Relaxed surfaces of Pd8BrF15 (R3)

Miller indices refer to the conventional cell with roughly a = 7.7 Å, c = 18.8 Å. A slab's termination, or an adsorbate's site, needn't be the most stable one. Unless it was free, the lattice is the bulk crystal's, which may come from another functional.

A (01-12) slab (2 Br, 30 F and 16 Pd atoms, net moment 2 μB), relaxed in r2SCAN with the first 18 atoms held:
48
Lattice="7.5621 0 0 0.2078 7.7975 0 0 0 24.2147" pbc="T T F"
Br 4.917 0.039 10.037
Pd 2.075 1.971 10.749
Pd 5.97 5.693 10.741
Pd 2.147 5.847 10.714
Pd 5.926 2.069 10.831
F 6.736 3.885 11.508
F 3.98 2.704 11.617
F 0.264 6.526 11.575
F 2.764 7.769 11.697
F 2.179 4.619 12.518
F 0.898 1.948 12.592
F 4.793 5.774 12.608
F 5.904 0.785 12.677
Pd 0.262 3.924 13.316
Pd 0.446 7.791 13.414
Pd 4.23 7.766 13.432
Pd 4.079 3.899 13.452
F 7.223 5.917 14.199
F 5.797 7.629 7.096
F 1.732 3.859 7.272
F 4.086 5.344 7.312
F 0.176 1.516 7.38
Pd 3.837 7.364 7.926
Pd 7.484 3.454 8.03
Pd 3.594 3.58 8.026
Pd 7.56 7.408 7.973
F 7.125 5.472 8.62
F 3.057 1.765 8.656
F 5.579 3.122 8.741
F 1.849 7.051 8.773
F 1.549 3.911 10.017
F 0.171 1.39 10.063
F 4.044 5.111 10.057
F 3.565 1.925 14.129
F 5.982 3.306 14.102
F 2.329 7.201 14.229
F 3.983 5.146 15.495
F 5.422 7.554 15.5
F 0.073 1.004 15.56
Br 1.297 3.561 15.563
Pd 5.682 1.628 16.137
Pd 5.919 5.501 16.136
Pd 2.023 1.406 16.235
Pd 2.094 5.631 16.277
F 6.05 3.507 16.812
F 3.841 1.935 16.889
F 0.202 5.972 16.922
F 2.665 7.392 17.028

A (01-12) slab (2 Br, 30 F and 16 Pd atoms), relaxed in r2SCAN with the first 22 atoms held:
48
Lattice="7.5621 0 0 0.2078 7.7975 0 0 0 24.0877" pbc="T T F"
F 0.898 1.948 9.849
F 5.904 0.785 9.934
F 4.793 5.774 9.865
Pd 0.262 3.924 10.573
Pd 4.079 3.899 10.709
Pd 0.446 7.791 10.671
Pd 4.23 7.766 10.689
F 3.457 1.909 11.492
F 5.993 3.196 11.502
F 7.223 5.917 11.456
F 2.37 7.085 11.57
F 5.312 0.02 12.518
F 0.352 1.139 12.542
F 4.303 5.177 12.54
Br 1.452 3.937 12.672
Pd 6.036 1.948 13.349
Pd 2.298 1.794 13.376
Pd 6.173 5.869 13.384
Pd 2.462 5.967 13.465
F 3.272 7.783 14.142
F 4.154 2.626 14.21
F 0.516 6.602 14.252
Br 5.714 0.415 6.679
F 0.523 2.156 7.185
F 2.148 4.342 7.263
F 4.442 5.734 7.254
Pd 6.221 2.389 7.903
Pd 6.265 6.198 7.92
Pd 2.352 2.399 8.016
Pd 2.583 6.151 7.991
F 0.598 6.632 8.603
F 2.821 0.236 8.663
F 4.295 2.738 8.652
F 6.701 4.235 8.667
F 2.207 4.508 9.882
F 6.517 3.901 14.139
F 6.348 0.792 15.4
F 1.135 2.296 15.502
F 2.697 4.727 15.48
F 5.072 6.159 15.454
Pd 0.738 0.346 16.103
Pd 4.457 0.44 16.089
Pd 4.667 4.23 16.092
Pd 0.796 4.329 16.113
F 2.615 0.099 16.824
F 4.287 2.368 16.812
F 6.538 3.968 16.837
F 0.604 6.238 16.809

A (2-1-16) slab (5 Br, 75 F and 40 Pd atoms), relaxed in r2SCAN with the first 36 atoms held:
120
Lattice="10.7185 0 0 -5.2371 12.2242 0 0 0 26.4767" pbc="T T F"
F -0.253 4.503 11.248
F 5.046 4.509 11.203
F -1.23 10.562 11.155
F 4.114 10.74 11.161
Pd 3.22 2.123 11.914
Pd 8.596 1.945 11.998
Pd 0.625 8.107 11.98
Pd 6.119 8.046 12.076
F 2.446 5.517 12.814
F 7.849 5.592 12.818
F -3.903 11.594 12.782
F 1.617 11.631 12.79
F -2.759 8.395 13.042
F 9.502 0.335 13.23
F 1.423 2.348 13.15
F 6.811 2.273 13.202
Pd 0.621 4.387 13.238
Pd 6.015 4.367 13.196
F -0.156 6.492 13.193
Pd -2.041 10.375 13.181
Pd 3.417 10.487 13.218
F 5.261 6.425 13.321
F 2.409 8.455 13.329
Br 4.004 0.413 13.409
F -1.206 3.143 13.576
F 4.138 3.321 13.581
F -0.167 9.314 13.623
F 5.253 9.307 13.668
Pd -1.993 6.927 14.335
Pd 0.649 0.687 14.401
Pd 3.383 6.75 14.418
Pd 6.143 0.627 14.496
F 1.642 4.212 15.21
F 6.84 4.175 15.202
F -2.767 10.322 15.234
F 2.636 10.397 15.238
F 4.32 6.102 7.565
F 10.39 0.39 7.671
F 1.257 6.029 7.704
F 1.769 8.731 7.913
F 4.502 9.843 7.864
F -2.865 11.851 7.879
Br -1.184 3.395 7.983
Pd -4.611 10.919 7.976
Pd 8.591 1.197 8.082
F 1.679 2.472 8.115
F 6.844 2.059 8.18
Pd 2.804 4.799 8.247
F -3.584 9.223 8.226
F 2.397 11.657 8.168
F 6.713 4.965 8.399
Pd 0.247 7.584 8.379
Pd 3.274 1.304 8.476
F 4.164 3.123 8.647
F -0.748 9.31 8.615
F -1.23 6.333 8.789
F 4.795 0.134 8.884
Pd 5.596 6.477 8.988
Pd 2.92 9.92 9.259
Pd 0.607 3.458 9.569
Pd 6.085 3.326 9.674
Pd -2.327 9.687 9.703
Br 4.142 7.885 10.35
F 6.951 6.885 10.404
F 2.037 0.613 10.533
F 7.603 0.776 10.538
F 1.355 6.734 10.455
F -0.46 1.385 10.726
Pd 3.125 5.603 10.727
F 1.337 9.84 10.714
F 2.246 3.633 10.774
F 7.897 3.674 10.82
Pd -1.947 5.759 10.791
F -3.977 9.916 10.84
Pd -4.877 11.801 10.791
Pd 0.572 11.926 10.797
F 5.099 1.8 10.915
F -1.201 7.745 10.998
F 8.022 0.897 15.421
F 6.91 7.288 15.427
Pd 8.625 2.913 15.593
Pd 3.427 3.072 15.582
F 1.555 7.031 15.58
Pd 0.85 9.139 15.578
Pd 6.074 9.257 15.647
F 2.445 1.076 15.749
F 4.295 5.167 15.652
F 0.101 11.199 15.683
F -1.054 8.178 15.794
F 5.264 11.301 15.784
F -0.266 1.895 15.921
F 5.22 1.935 15.901
F 4.349 7.985 15.944
Br -1.362 5.167 15.969
Pd 5.869 5.87 16.796
Pd -1.609 11.653 16.868
Pd 3.548 11.729 16.867
Pd 0.777 5.574 17.011
F 1.681 8.968 17.572
F 8.011 2.614 17.652
F 2.974 3.142 17.715
F -3.919 9.452 17.827
F 1.834 12.121 17.762
F 7.347 6.535 18.032
Pd -2.187 8.168 17.953
F -1.157 9.862 17.993
Pd 6.323 1.706 18.093
F 2.551 6.126 18.07
F -0.524 6.984 18.15
F 2.198 0.175 18.319
Pd 1.346 2.075 18.266
F 0.452 3.824 18.299
Pd 3.251 8.054 18.31
F 4.647 0.718 18.351
Pd 4.22 4.866 18.518
Pd -4.686 11.225 18.552
F 5.682 3.453 18.834
F -0.15 0.84 18.989
Br 3.907 10.263 18.972
F 4.727 6.978 19.075
